Relaxed point defects in Ag2CdSiSe4 (I-42m)

Each is one defect in a periodic cell, named by the atoms that it adds and removes. Nearby atoms may have rearranged, and its site needn't be the most stable one. Unless it was free, the lattice is the bulk crystal's, which may come from another functional.

One Se vacancy (Ag12Cd6Se23Si6, charge +2), relaxed in r2SCAN+rVV10:
47
Lattice="2.9023 -8.7069 -6.0051 2.9023 8.7069 -6.0051 8.7069 -2.9023 6.0051" pbc="T T T"
Ag 5.809 -2.799 -8.948
Se 7.031 -4.55 -7.498
Se 4.436 -1.268 -7.352
Se 10.091 -1.224 -7.388
Se 4.63 4.273 -7.353
Cd 8.676 -3.087 -6.091
Si 11.534 -0.034 -6.067
Si 5.816 5.74 -6.055
Si 5.788 -5.806 -6.04
Si 5.384 -0.424 -5.54
Se 4.673 -4.356 -4.656
Se 12.823 -1.34 -4.695
Se 7.271 -1.179 -4.694
Se 4.479 7.022 -4.706
Se 7.204 -6.905 -4.63
Se 10.404 -4.464 -4.648
Se 10.29 1.243 -4.614
Se 7.06 4.467 -4.598
Se 4.525 1.296 -4.469
Ag 6.26 -8.979 -3.567
Ag 2.607 -5.328 -3.582
Ag 8.89 -5.709 -2.959
Ag 11.55 -2.821 -2.974
Ag 5.927 -2.684 -3.007
Ag 2.774 -0.002 -2.953
Ag 8.765 0.048 -2.866
Ag 11.728 2.691 -2.92
Ag 5.912 2.895 -2.878
Ag 8.537 5.828 -2.864
Se 9.952 -7.534 -1.467
Se 7.506 -4.092 -1.474
Se 9.992 4.109 -1.493
Se 4.167 -1.628 -1.401
Se 1.537 1.644 -1.366
Se 10.032 -1.584 -1.295
Se 7.409 1.554 -1.289
Cd 11.554 5.746 -0.098
Cd 11.469 -5.936 -0.011
Si 8.732 -2.888 0.046
Si 8.74 2.892 -0.007
Cd 5.765 -0.057 0.086
Cd 11.558 0.026 0.1
Cd 6.192 -5.423 0.315
Se 9.957 -4.252 1.416
Se 7.365 -1.72 1.448
Se 10.023 1.695 1.453
Ag 8.723 -0.038 2.865

One Se vacancy (Ag12Cd6Se23Si6, charge -2), relaxed in r2SCAN+rVV10:
47
Lattice="2.9023 -8.7069 -6.0051 2.9023 8.7069 -6.0051 8.7069 -2.9023 6.0051" pbc="T T T"
Ag 5.888 -2.81 -9.061
Se 7.114 -4.593 -7.46
Ag 7.873 0.628 -7.5
Se 4.708 4.452 -7.459
Se 4.384 -1.466 -7.411
Se 9.98 -1.096 -7.386
Si 5.973 -0.209 -6.216
Si 5.801 -5.891 -6.094
Cd 2.911 -8.651 -5.984
Si 11.492 -0.018 -5.99
Cd 3.092 2.871 -6.021
Cd 8.633 -2.963 -5.935
Se 4.314 -4.73 -4.798
Se 4.702 1.186 -4.753
Se 6.882 -7.245 -4.617
Se 10.364 -4.562 -4.631
Se 12.925 -1.148 -4.617
Se 10.288 1.377 -4.634
Se 7.176 4.62 -4.631
Se 4.631 7.228 -4.589
Se 6.922 -1.538 -4.49
Ag 8.57 -5.886 -3.177
Ag 8.688 -0.131 -3.184
Ag 11.715 -2.862 -3.065
Ag 3.051 -0.011 -3.13
Ag 5.897 2.88 -3.139
Ag 5.544 -3.262 -3.007
Ag 11.65 2.845 -2.909
Ag 8.529 6.007 -2.847
Ag 3.951 -5.702 -2.33
Se 9.84 -7.524 -1.499
Se 7.595 -4.085 -1.469
Se 1.63 1.555 -1.54
Se 4.228 -1.631 -1.406
Se 10.096 -1.522 -1.395
Se 7.473 1.58 -1.442
Se 9.975 4.266 -1.435
Cd 5.778 -5.75 -0.345
Cd 11.411 -5.901 -0.107
Si 8.741 2.89 -0.055
Si 2.905 -2.849 0.028
Si 8.793 -2.831 -0.031
Cd 5.785 0.057 0.002
Se 10.093 1.637 1.304
Se 9.986 -4.185 1.393
Se 7.411 -1.624 1.363
Ag 8.739 0.043 2.907

One Se vacancy (Ag12Cd6Se23Si6, charge +1, atomic moments summing to 0.6 μB), relaxed in r2SCAN+rVV10:
47
Lattice="2.9023 -8.7069 -6.0051 2.9023 8.7069 -6.0051 8.7069 -2.9023 6.0051" pbc="T T T"
Ag 5.758 -2.774 -8.842
Se 7.031 -4.563 -7.472
Se 10.136 -1.304 -7.391
Se 4.4 -1.222 -7.321
Se 4.624 4.284 -7.311
Si 11.539 -0.048 -6.094
Si 5.776 -5.838 -6.047
Cd 8.603 -3.061 -5.993
Si 5.831 5.747 -6.029
Cd 2.88 2.867 -5.826
Si 5.068 -0.775 -5.152
Se 7.352 -1.007 -4.866
Se 4.634 -4.394 -4.69
Se 12.833 -1.332 -4.704
Se 7.188 -6.924 -4.614
Se 10.373 -4.496 -4.638
Se 10.315 1.253 -4.639
Se 7.078 4.455 -4.59
Se 4.478 6.982 -4.65
Se 4.645 1.386 -4.521
Ag 2.559 -5.287 -3.556
Ag 6.255 -8.994 -3.519
Ag 5.888 -2.482 -3.222
Ag 2.886 0.016 -3.144
Ag 11.544 -2.845 -3.004
Ag 8.799 -5.651 -2.899
Ag 8.753 0.001 -2.897
Ag 11.753 2.682 -2.917
Ag 8.617 5.802 -2.91
Ag 5.933 2.895 -2.824
Se 9.924 -7.544 -1.524
Se 7.399 -3.966 -1.526
Se 10.013 4.097 -1.462
Se 4.157 -1.612 -1.389
Se 1.596 1.541 -1.385
Se 10.054 -1.572 -1.299
Se 7.455 1.538 -1.285
Cd 11.488 -5.903 -0.156
Cd 11.582 5.724 -0.056
Si 8.72 -2.865 0.01
Si 8.749 2.882 0.02
Cd 5.766 -0.041 0.079
Cd 6.219 -5.407 0.286
Se 9.916 -4.273 1.359
Se 7.4 -1.669 1.442
Se 10.059 1.704 1.467
Ag 8.81 -0.046 2.917

One Se vacancy (Ag12Cd6Se23Si6, charge -1, atomic moments summing to 0.6 μB), relaxed in r2SCAN+rVV10:
47
Lattice="2.9023 -8.7069 -6.0051 2.9023 8.7069 -6.0051 8.7069 -2.9023 6.0051" pbc="T T T"
Ag 5.92 -2.809 -9.075
Ag 7.892 0.586 -7.465
Se 4.692 4.425 -7.473
Se 7.104 -4.589 -7.444
Se 4.477 -1.371 -7.435
Se 10.032 -1.102 -7.426
Si 5.806 -5.894 -6.072
Si 5.938 -0.118 -6.125
Cd 3.017 2.875 -6.05
Cd 2.908 -8.652 -5.984
Cd 8.669 -2.967 -5.975
Si 11.52 -0.001 -6.018
Se 4.329 -4.712 -4.763
Se 4.642 1.22 -4.723
Se 10.27 1.373 -4.661
Se 6.861 -7.257 -4.584
Se 10.379 -4.543 -4.632
Se 12.932 -1.121 -4.623
Se 7.144 4.578 -4.643
Se 4.652 7.223 -4.607
Se 6.948 -1.504 -4.534
Ag 8.609 -5.91 -3.226
Ag 8.684 -0.108 -3.173
Ag 11.715 -2.838 -3.083
Ag 3 -0.032 -3.096
Ag 5.891 2.866 -3.098
Ag 5.575 -3.256 -3.011
Ag 11.649 2.843 -2.932
Ag 8.555 5.955 -2.883
Ag 3.907 -5.748 -2.323
Se 9.881 -7.476 -1.492
Se 7.56 -4.157 -1.487
Se 1.622 1.573 -1.522
Se 4.234 -1.643 -1.418
Se 10.049 -1.573 -1.415
Se 7.464 1.569 -1.421
Se 9.989 4.251 -1.435
Cd 5.765 -5.735 -0.244
Cd 11.487 -5.849 -0.11
Si 8.744 2.89 -0.053
Si 2.897 -2.861 0
Si 8.746 -2.863 -0.039
Cd 5.768 0.052 0.024
Se 10.092 1.643 1.32
Se 9.984 -4.193 1.368
Se 7.403 -1.635 1.364
Ag 8.731 0.041 2.904

One Se vacancy (Ag12Cd6Se23Si6, charge -3, atomic moments summing to 0.5 μB), relaxed in r2SCAN+rVV10:
47
Lattice="2.9023 -8.7069 -6.0051 2.9023 8.7069 -6.0051 8.7069 -2.9023 6.0051" pbc="T T T"
Cd 5.858 0.11 -11.765
Ag 5.936 -2.786 -9.047
Ag 7.814 0.53 -7.792
Se 7.139 -4.607 -7.458
Se 4.687 4.463 -7.452
Se 4.371 -1.476 -7.415
Se 10.004 -1.119 -7.39
Si 6.026 -0.227 -6.274
Si 5.787 -5.891 -6.114
Si 11.459 0.028 -5.957
Cd 3.095 2.875 -5.977
Cd 8.654 -2.965 -5.928
Se 4.302 -4.698 -4.851
Se 4.753 1.188 -4.795
Se 10.203 1.455 -4.669
Se 7.272 4.532 -4.665
Se 6.853 -7.246 -4.614
Se 10.374 -4.554 -4.603
Se 6.935 -1.558 -4.496
Se 12.911 -1.037 -4.534
Se 4.73 7.215 -4.518
Ag 8.534 -5.871 -3.176
Ag 8.708 -0.142 -3.194
Ag 3.095 0.016 -3.154
Ag 11.738 -2.823 -3.054
Ag 5.907 2.879 -3.142
Ag 5.521 -3.296 -3.01
Ag 11.599 2.827 -2.885
Ag 8.547 5.967 -2.849
Ag 3.812 -5.81 -2.452
Se 9.821 -7.505 -1.496
Se 1.62 1.522 -1.529
Se 7.568 -4.094 -1.448
Se 4.244 -1.63 -1.406
Se 10.087 -1.52 -1.365
Se 7.508 1.599 -1.427
Se 10.034 4.323 -1.346
Cd 5.675 -5.877 -0.488
Cd 11.371 -5.863 -0.111
Si 8.766 -2.832 -0.02
Cd 5.779 0.085 -0.01
Si 8.768 2.918 -0.04
Si 2.962 -2.888 0.062
Se 10.104 1.656 1.332
Se 9.96 -4.167 1.428
Se 7.4 -1.601 1.368
Ag 8.739 0.049 2.93

One Ag vacancy (Ag11Cd6Se24Si6, charge -1), relaxed in r2SCAN+rVV10:
47
Lattice="2.9023 -8.7069 -6.0051 2.9023 8.7069 -6.0051 8.7069 -2.9023 6.0051" pbc="T T T"
Ag 5.814 -2.846 -9.016
Ag 8.623 0.14 -8.911
Se 6.845 1.404 -7.497
Se 4.725 4.387 -7.495
Se 7.073 -4.523 -7.381
Se 4.468 -1.319 -7.355
Se 10.295 -1.26 -7.396
Cd 2.987 2.925 -6.098
Cd 8.601 2.853 -6.1
Si 5.773 -5.801 -5.98
Cd 8.707 -2.914 -6.002
Si 5.813 0.004 -6.034
Si 11.617 -0.009 -5.98
Si 5.769 5.786 -6.032
Cd 2.944 -3.009 -5.922
Cd 14.454 -2.809 -5.927
Se 10.297 1.331 -4.658
Se 7.107 -7.099 -4.627
Se 10.375 -4.503 -4.603
Se 7.083 -1.284 -4.61
Se 4.507 1.254 -4.612
Se 7.103 4.555 -4.616
Se 4.547 7.136 -4.63
Se 4.381 -4.769 -4.515
Se 13.018 -1.043 -4.52
Ag 5.69 -2.995 -3.162
Ag 11.752 -2.81 -3.109
Ag 8.683 -5.754 -3.003
Ag 2.901 -0.055 -3.005
Ag 8.747 0.001 -2.995
Ag 5.801 2.915 -3.045
Ag 11.689 2.786 -2.907
Se 9.962 -7.408 -1.401
Se 7.36 -4.155 -1.405
Se 10.028 -1.658 -1.4
Se 4.216 -1.648 -1.392
Se 1.632 1.592 -1.403
Se 7.424 1.631 -1.394
Se 10.037 4.197 -1.38
Si 8.715 -2.932 -0.013
Cd 5.812 -0.022 -0.008
Si 8.734 2.907 -0.005
Se 9.966 -4.241 1.387
Se 7.464 -1.613 1.387
Se 10.039 1.607 1.353
Ag 5.822 -2.876 3.025
Ag 8.733 0.032 3.019

One Cd vacancy (Ag12Cd5Se24Si6, charge -2), relaxed in r2SCAN+rVV10:
47
Lattice="2.9023 -8.7069 -6.0051 2.9023 8.7069 -6.0051 8.7069 -2.9023 6.0051" pbc="T T T"
Ag 5.687 2.835 -9.161
Ag 5.912 -2.831 -9.123
Ag 8.586 -0.119 -9.143
Se 7.088 -4.491 -7.414
Se 4.508 -1.303 -7.434
Se 10.296 -1.21 -7.444
Se 7.064 1.291 -7.447
Se 4.559 4.47 -7.427
Si 5.78 -5.829 -6.062
Cd 8.767 -2.907 -6.057
Cd 2.904 -2.924 -6.002
Si 5.798 -0.005 -6.049
Si 11.63 -0.016 -5.971
Cd 8.677 2.876 -6.005
Si 5.779 5.805 -5.977
Se 12.984 -1.393 -4.867
Se 4.408 7.164 -4.871
Se 7.123 -1.258 -4.659
Se 7.073 -7.066 -4.601
Se 4.558 -4.507 -4.612
Se 10.34 -4.522 -4.611
Se 4.499 1.251 -4.635
Se 10.347 1.329 -4.604
Se 7.131 4.543 -4.598
Ag 11.707 -2.779 -3.105
Ag 8.72 -5.801 -3.013
Ag 5.849 -2.875 -3.023
Ag 8.736 0.024 -2.984
Ag 5.799 2.901 -3.035
Ag 2.832 0.128 -2.888
Ag 11.533 2.983 -2.888
Ag 8.781 5.709 -2.851
Se 9.986 -7.416 -1.396
Se 7.424 -4.191 -1.372
Se 10.006 -1.653 -1.381
Se 4.188 -1.649 -1.408
Se 7.37 1.58 -1.366
Se 1.505 1.508 -1.16
Se 10.089 4.258 -1.16
Si 8.708 -2.914 0.038
Cd 5.751 -0.038 0.038
Cd 11.597 0.038 -0.008
Si 8.723 2.904 -0.037
Se 10.013 -4.185 1.426
Se 7.421 -1.637 1.431
Se 9.95 1.59 1.419
Ag 8.824 -0.09 3.1

One Cd vacancy (Ag12Cd5Se24Si6, charge -1, atomic moments summing to 0.7 μB), relaxed in r2SCAN+rVV10:
47
Lattice="2.9023 -8.7069 -6.0051 2.9023 8.7069 -6.0051 8.7069 -2.9023 6.0051" pbc="T T T"
Ag 5.892 -2.832 -9.116
Ag 8.585 -0.125 -9.13
Ag 5.679 2.836 -9.138
Se 10.311 -1.232 -7.463
Se 7.071 1.296 -7.452
Se 7.078 -4.505 -7.428
Se 4.506 -1.293 -7.44
Se 4.535 4.481 -7.437
Cd 8.75 -2.907 -6.064
Si 5.786 -5.821 -6.044
Cd 2.913 -2.913 -6.004
Si 5.799 -0.007 -6.049
Cd 8.682 2.869 -6.005
Si 5.774 5.814 -5.984
Se 12.994 -1.394 -4.864
Se 4.401 7.162 -4.862
Se 7.125 -1.257 -4.66
Se 7.075 -7.068 -4.594
Se 4.548 -4.509 -4.607
Se 10.336 -4.514 -4.618
Se 4.501 1.253 -4.632
Se 10.373 1.322 -4.624
Se 7.131 4.548 -4.615
Ag 11.697 -2.774 -3.103
Ag 8.714 -5.789 -3.004
Ag 5.832 -2.86 -3.016
Ag 8.75 0.031 -2.997
Ag 5.809 2.898 -3.039
Ag 2.794 0.15 -2.887
Ag 11.509 2.988 -2.877
Ag 8.794 5.684 -2.857
Se 10.026 -7.42 -1.432
Se 7.407 -4.188 -1.378
Se 9.998 -1.653 -1.39
Se 4.175 -1.61 -1.411
Se 7.383 1.582 -1.377
Se 1.489 1.472 -1.102
Se 10.101 4.274 -1.138
Si 8.749 -8.729 0.005
Si 8.705 -2.915 0.03
Cd 5.769 -0.026 0.046
Cd 11.588 0.021 -0.007
Si 8.712 2.9 -0.028
Se 10.001 -4.193 1.427
Se 7.432 -1.636 1.439
Se 9.947 1.591 1.416
Ag 8.882 -0.13 3.124

One Si vacancy (Ag12Cd6Se24Si5, charge -4), relaxed in r2SCAN+rVV10:
47
Lattice="2.9023 -8.7069 -6.0051 2.9023 8.7069 -6.0051 8.7069 -2.9023 6.0051" pbc="T T T"
Cd 5.768 -0.021 -11.789
Ag 5.59 -2.773 -8.985
Se 7.036 -4.467 -7.398
Se 10.285 -1.283 -7.374
Se 4.526 4.498 -7.374
Se 4.586 -1.187 -7.302
Se 6.986 1.15 -7.312
Cd 8.57 2.743 -6.17
Si 5.79 -5.764 -6.016
Si 11.579 -0.026 -5.969
Cd 8.55 -2.795 -5.824
Cd 3.049 2.79 -5.795
Se 7.165 -7.098 -4.734
Se 4.532 -4.463 -4.653
Se 10.287 -4.542 -4.704
Se 6.984 -1.195 -4.687
Se 4.636 1.192 -4.685
Se 10.298 1.262 -4.594
Se 7.109 4.519 -4.625
Se 12.861 -1.228 -4.5
Se 4.593 7.078 -4.528
Ag 8.686 -0.323 -3.057
Ag 5.579 2.889 -3.078
Ag 5.78 -8.422 -2.961
Ag 8.691 -5.787 -2.99
Ag 11.674 -3.127 -2.978
Ag 6.024 -2.849 -3.043
Ag 2.971 0.289 -3.036
Ag 8.687 5.837 -2.986
Ag 3.182 -5.843 -2.92
Se 7.479 1.649 -1.56
Se 4.137 -1.644 -1.485
Se 9.972 -7.447 -1.364
Se 10.032 4.214 -1.36
Se 7.41 -4.228 -1.298
Se 10.061 -1.649 -1.317
Se 1.532 1.584 -1.295
Cd 11.679 -5.692 -0.226
Cd 5.833 -0.005 -0.241
Si 8.683 2.877 -0.061
Si 2.912 -2.903 0.002
Si 8.743 -2.916 0.027
Se 7.392 -1.583 1.34
Se 9.982 1.608 1.317
Se 10.023 -4.161 1.431
Ag 8.744 -5.831 2.983
Ag 8.729 0.002 2.993

One Si vacancy (Ag12Cd6Se24Si5, charge -3, atomic moments summing to 0.7 μB), relaxed in r2SCAN+rVV10:
47
Lattice="2.9023 -8.7069 -6.0051 2.9023 8.7069 -6.0051 8.7069 -2.9023 6.0051" pbc="T T T"
Cd 5.785 0.001 -11.855
Ag 5.5 -2.672 -9.033
Se 7.004 -4.423 -7.448
Se 10.191 -1.176 -7.406
Se 4.669 4.395 -7.393
Se 4.553 -1.209 -7.21
Se 6.91 1.093 -7.015
Si 5.8 -5.76 -6.059
Cd 8.6 2.796 -6.129
Si 11.567 -0.019 -5.973
Si 5.818 5.797 -5.981
Cd 8.529 -2.757 -5.899
Cd 3.064 2.753 -5.89
Se 7.133 -7.086 -4.723
Se 4.478 -4.494 -4.699
Se 10.284 -4.507 -4.747
Se 6.998 -1.229 -4.561
Se 4.612 1.24 -4.55
Se 10.333 1.303 -4.587
Se 7.161 4.574 -4.597
Se 12.881 -1.222 -4.523
Se 4.577 7.097 -4.533
Ag 2.881 0.101 -3.093
Ag 5.679 2.983 -3.052
Ag 8.727 -5.78 -3.03
Ag 11.785 -3.201 -3.044
Ag 5.864 -2.921 -3.039
Ag 8.763 -0.242 -3.043
Ag 5.561 -8.199 -2.945
Ag 3.513 -6.091 -2.945
Ag 11.699 2.779 -2.887
Ag 8.664 5.925 -2.9
Se 7.474 1.641 -1.542
Se 9.954 -7.481 -1.413
Se 7.405 -4.225 -1.355
Se 10.084 -1.71 -1.361
Se 4.14 -1.626 -1.441
Se 1.568 1.594 -1.363
Se 10.034 4.224 -1.402
Cd 11.575 -5.713 -0.238
Cd 5.845 -0.002 -0.182
Si 8.695 2.893 -0.079
Si 8.722 -2.919 0.007
Se 7.402 -1.594 1.348
Se 10.026 1.61 1.264
Se 9.936 -4.23 1.417
Ag 8.762 0.033 2.943

One interstitial Se atom (Ag12Cd6Se25Si6, charge -2), relaxed in r2SCAN+rVV10:
49
Lattice="2.9023 -8.7069 -6.0051 2.9023 8.7069 -6.0051 8.7069 -2.9023 6.0051" pbc="T T T"
Ag 5.962 -2.702 -9.104
Se 6.913 -4.665 -7.622
Se 4.829 4.558 -7.537
Se 4.449 -1.389 -7.437
Se 7.084 1.188 -7.351
Se 10.176 -1.184 -7.298
Cd 8.387 -2.958 -6.262
Cd 3.155 2.831 -6.331
Si 5.594 -5.749 -6.071
Cd 14.18 -2.986 -5.982
Si 5.713 -0.088 -6.034
Cd 8.666 2.78 -5.866
Si 11.509 -0.056 -5.723
Se 10.596 -3.971 -5.228
Se 7.042 -6.728 -4.676
Se 6.893 -1.465 -4.659
Se 4.466 1.229 -4.657
Se 4.649 7.292 -4.694
Se 4.486 -4.375 -4.622
Se 7.207 4.668 -4.589
Se 12.723 -1.417 -4.308
Se 10.183 1.198 -4.332
Se 10.284 -7.058 -3.975
Ag 8.817 -4.881 -3.522
Ag 3.063 -5.982 -3.173
Ag 5.902 2.902 -3.211
Ag 6.039 -8.479 -3.101
Ag 8.484 -0.278 -3.024
Ag 11.683 2.879 -2.948
Ag 11.214 -3.251 -2.828
Ag 2.852 0.106 -2.839
Ag 5.851 -3.036 -2.72
Ag 8.771 5.915 -2.703
Se 7.374 1.561 -1.528
Se 9.954 3.999 -1.426
Se 7.521 -4.461 -1.323
Se 9.894 -1.663 -1.309
Se 4.335 -1.45 -1.296
Se 1.332 1.601 -1.309
Se 9.822 -7.592 -1.125
Cd 11.451 -5.902 -0.04
Si 3.001 -2.806 -0.016
Si 8.701 -3.051 0.08
Cd 5.911 0.173 0.243
Si 8.524 2.612 0.205
Se 10.515 1.655 1.072
Se 7.464 -1.79 1.443
Se 10.091 -4.214 1.461
Ag 9.297 -0.148 2.533

One interstitial Se atom (Ag12Cd6Se25Si6, charge -1, atomic moments summing to 0.7 μB), relaxed in r2SCAN+rVV10:
49
Lattice="2.9023 -8.7069 -6.0051 2.9023 8.7069 -6.0051 8.7069 -2.9023 6.0051" pbc="T T T"
Ag 5.965 -2.713 -9.064
Se 6.964 -4.667 -7.61
Se 4.763 4.544 -7.508
Se 4.442 -1.396 -7.423
Se 10.229 -1.167 -7.368
Se 7.052 1.199 -7.348
Cd 8.411 -2.849 -6.368
Cd 3.136 2.817 -6.26
Si 5.664 -5.753 -6.06
Si 5.711 -0.096 -6.022
Cd 14.256 -2.968 -5.943
Cd 8.641 2.77 -5.871
Si 11.535 -0.049 -5.779
Se 10.441 -4.008 -5.113
Se 7.076 -6.83 -4.679
Se 6.916 -1.474 -4.672
Se 4.642 7.257 -4.674
Se 4.517 -4.42 -4.609
Se 4.468 1.208 -4.632
Se 7.203 4.657 -4.598
Se 12.738 -1.406 -4.365
Se 10.207 1.194 -4.389
Se 10.338 -7.034 -4.069
Ag 8.773 -5.036 -3.403
Ag 5.904 2.895 -3.226
Ag 5.955 -8.475 -3.077
Ag 3.026 -5.956 -3.146
Ag 8.515 -0.266 -3.069
Ag 11.641 2.859 -2.959
Ag 2.826 0.082 -2.862
Ag 11.277 -3.168 -2.807
Ag 5.848 -3.023 -2.754
Ag 8.765 5.855 -2.724
Se 7.417 1.579 -1.566
Se 9.97 4.029 -1.367
Se 7.479 -4.403 -1.281
Se 9.882 -1.632 -1.295
Se 4.296 -1.485 -1.333
Se 1.392 1.604 -1.306
Se 9.852 -7.558 -1.178
Cd 11.485 -5.912 -0.008
Si 2.986 -2.828 -0.02
Si 8.709 -3.021 0.1
Cd 5.931 0.123 0.125
Si 8.562 2.699 0.124
Se 10.473 1.668 1.13
Se 10.064 -4.231 1.469
Se 7.449 -1.764 1.475
Ag 9.212 -0.077 2.626

One interstitial Ag atom (Ag13Cd6Se24Si6, charge +1), relaxed in r2SCAN+rVV10:
49
Lattice="2.9023 -8.7069 -6.0051 2.9023 8.7069 -6.0051 8.7069 -2.9023 6.0051" pbc="T T T"
Ag 6.043 -2.773 -8.802
Se 7.182 -4.573 -7.359
Se 10.217 -1.217 -7.367
Se 7.036 1.278 -7.387
Se 4.505 4.525 -7.412
Se 4.487 -1.317 -7.345
Si 5.81 -5.813 -6.016
Cd 8.674 -2.869 -5.951
Si 5.791 -0.018 -5.986
Si 11.597 -0.006 -6.006
Cd 8.701 2.818 -6.009
Cd 2.991 2.878 -6.01
Se 7.154 4.558 -4.665
Se 4.511 7.096 -4.661
Se 7.084 -7.087 -4.607
Se 4.57 -4.498 -4.631
Se 10.316 -4.48 -4.585
Se 7.11 -1.223 -4.568
Se 12.971 -1.205 -4.636
Se 4.452 1.197 -4.585
Se 10.311 1.244 -4.588
Ag 5.668 3.015 -3.259
Ag 11.857 -2.972 -3.165
Ag 5.728 -8.666 -3.051
Ag 8.74 -5.831 -3.002
Ag 2.969 -5.723 -2.987
Ag 5.865 -2.897 -3.021
Ag 11.579 2.882 -3.025
Ag 2.813 -0.025 -2.932
Ag 8.721 0.02 -2.864
Ag 8.521 5.777 -2.814
Se 9.991 -7.476 -1.425
Se 7.388 -4.271 -1.414
Se 10.074 -1.821 -1.437
Se 4.179 -1.652 -1.441
Se 1.584 1.681 -1.429
Se 7.309 1.801 -1.428
Se 10.016 4.219 -1.404
Cd 11.577 -5.888 -0.009
Si 8.693 -3.045 -0.011
Si 2.903 -2.906 -0.018
Cd 0.017 0.043 -0.034
Cd 5.697 -0.016 -0.025
Ag 8.736 0.017 -0.001
Si 8.71 3.002 0.009
Se 10.004 -4.247 1.398
Se 7.324 -1.799 1.405
Se 10.121 1.822 1.44
Ag 8.703 0.02 2.85

One interstitial Cd atom (Ag12Cd7Se24Si6, charge +2), relaxed in r2SCAN+rVV10:
49
Lattice="2.9023 -8.7069 -6.0051 2.9023 8.7069 -6.0051 8.7069 -2.9023 6.0051" pbc="T T T"
Ag 8.509 0.011 -9.084
Ag 6.045 -2.807 -8.744
Se 10.176 -1.151 -7.372
Se 7.009 1.281 -7.364
Se 4.513 4.539 -7.45
Se 7.224 -4.595 -7.336
Se 4.471 -1.321 -7.34
Si 5.804 -5.784 -5.999
Cd 8.692 -2.844 -5.963
Si 5.789 -0.04 -5.972
Si 11.581 0.017 -6.005
Cd 3.165 2.817 -6.049
Cd 8.682 2.8 -5.99
Si 5.781 5.788 -6.008
Se 7.147 4.559 -4.652
Se 4.437 7.053 -4.67
Se 4.569 -4.464 -4.627
Se 7.106 -1.249 -4.561
Se 12.97 -1.163 -4.638
Se 10.324 1.278 -4.569
Se 7.02 -7.056 -4.53
Se 10.339 -4.415 -4.549
Se 4.446 1.13 -4.532
Ag 5.645 3.004 -3.288
Ag 11.9 -2.908 -3.129
Ag 8.744 -5.788 -3.033
Ag 3 -5.721 -2.993
Ag 5.876 -2.903 -2.999
Ag 11.552 2.925 -2.989
Ag 2.769 -0.047 -2.868
Ag 8.667 0.087 -2.927
Ag 8.45 5.837 -2.813
Se 9.954 -7.432 -1.424
Se 7.374 -4.287 -1.398
Se 10.038 -1.781 -1.406
Se 4.161 -1.684 -1.436
Se 1.585 1.705 -1.415
Se 9.988 4.293 -1.422
Se 7.282 1.806 -1.347
Cd 11.618 -11.526 -0.021
Cd 11.568 -5.896 -0.009
Si 8.681 -3.102 0.007
Cd 8.7 0.021 0.008
Si 8.711 3.104 0.017
Cd 5.504 -0.026 0.052
Se 10.008 -4.252 1.415
Se 7.332 -1.769 1.411
Se 10.131 1.808 1.372
Ag 8.714 0.094 2.925

One interstitial Cd atom (Ag12Cd7Se24Si6, charge +1, atomic moments summing to 0.6 μB), relaxed in r2SCAN+rVV10:
49
Lattice="2.9023 -8.7069 -6.0051 2.9023 8.7069 -6.0051 8.7069 -2.9023 6.0051" pbc="T T T"
Ag 8.506 0.009 -9.085
Ag 6.038 -2.831 -8.746
Se 10.18 -1.148 -7.375
Se 6.997 1.272 -7.364
Se 4.508 4.534 -7.438
Se 7.24 -4.599 -7.332
Se 4.475 -1.318 -7.349
Cd 2.937 -8.612 -6.034
Si 5.81 -5.773 -5.991
Cd 8.692 -2.834 -5.958
Si 5.781 -0.048 -5.966
Cd 3.13 2.812 -6.039
Cd 8.661 2.788 -5.981
Si 5.783 5.793 -6.023
Se 7.142 4.572 -4.652
Se 4.436 7.046 -4.669
Se 4.563 -4.457 -4.628
Se 7.106 -1.252 -4.559
Se 12.973 -1.162 -4.649
Se 10.321 1.271 -4.568
Se 7.007 -7.051 -4.533
Se 10.33 -4.395 -4.549
Se 4.452 1.122 -4.53
Ag 5.666 2.99 -3.286
Ag 11.881 -2.886 -3.12
Ag 8.738 -5.789 -3.043
Ag 2.993 -5.716 -2.99
Ag 5.869 -2.9 -2.989
Ag 11.551 2.918 -2.979
Ag 2.765 -0.046 -2.879
Ag 8.67 0.072 -2.908
Ag 8.469 5.847 -2.82
Se 9.953 -7.435 -1.434
Se 7.35 -4.315 -1.393
Se 10.012 -1.812 -1.413
Se 4.156 -1.676 -1.434
Se 1.601 1.72 -1.419
Se 7.318 1.839 -1.369
Se 10.01 4.317 -1.415
Si 8.68 -8.684 -0.004
Cd 11.571 -5.896 -0.011
Si 8.671 -3.131 0.01
Cd 5.544 -0.003 0.033
Cd 8.701 0.024 0.012
Si 8.719 3.129 0.019
Se 10.014 -4.277 1.413
Se 7.349 -1.793 1.419
Se 10.116 1.828 1.392
Ag 8.71 0.077 2.912

One interstitial Si atom (Ag12Cd6Se24Si7, charge +4), loosely relaxed in r2SCAN+rVV10:
49
Lattice="2.9023 -8.7069 -6.0051 2.9023 8.7069 -6.0051 8.7069 -2.9023 6.0051" pbc="T T T"
Ag 8.452 -0.243 -9.162
Ag 5.773 2.724 -8.985
Ag 5.806 -3.137 -8.81
Se 4.415 4.384 -7.481
Se 10.185 -1.229 -7.409
Se 7.127 1.205 -7.412
Se 4.551 -1.352 -7.309
Se 7.21 -4.566 -7.194
Si 5.695 5.596 -6.067
Si 5.827 0.011 -5.96
Si 11.483 0.047 -6.047
Si 5.762 -5.769 -5.9
Cd 8.612 -2.742 -5.856
Se 12.922 -1.206 -4.782
Se 10.3 1.385 -4.651
Se 7.202 4.535 -4.663
Se 4.309 6.825 -4.685
Se 4.369 -4.535 -4.589
Se 10.554 -4.205 -4.612
Se 4.56 1.368 -4.616
Se 7.007 -1.219 -4.441
Se 6.915 -6.908 -4.249
Ag 9.357 -6.18 -3.405
Ag 3.215 -0.17 -3.078
Ag 5.795 3.049 -3.051
Ag 5.909 -3.154 -3.007
Ag 8.573 0.276 -3.002
Ag 12.075 -2.709 -2.906
Se 7.727 -4.403 -1.653
Se 10.021 -1.517 -1.664
Se 10.072 4.434 -1.7
Se 4.178 -1.881 -1.42
Se 10.114 -7.507 -1.341
Se 1.933 1.421 -1.342
Se 7.427 1.782 -1.161
Si 8.898 -2.955 -0.351
Cd 5.857 -5.765 -0.19
Si 8.857 3.359 -0.179
Cd 11.592 -0.138 -0.069
Cd 0.088 0.013 -0.043
Cd 11.534 -5.69 0.132
Cd 4.693 -0.436 0.645
Si 7.729 0.992 1.023
Se 7.465 -1.3 1.11
Se 9.943 1.737 1.244
Se 9.936 -3.939 1.39
Ag 5.704 -2.456 2.789
Ag 8.836 -5.802 2.888
Ag 8.48 -0.788 3.52
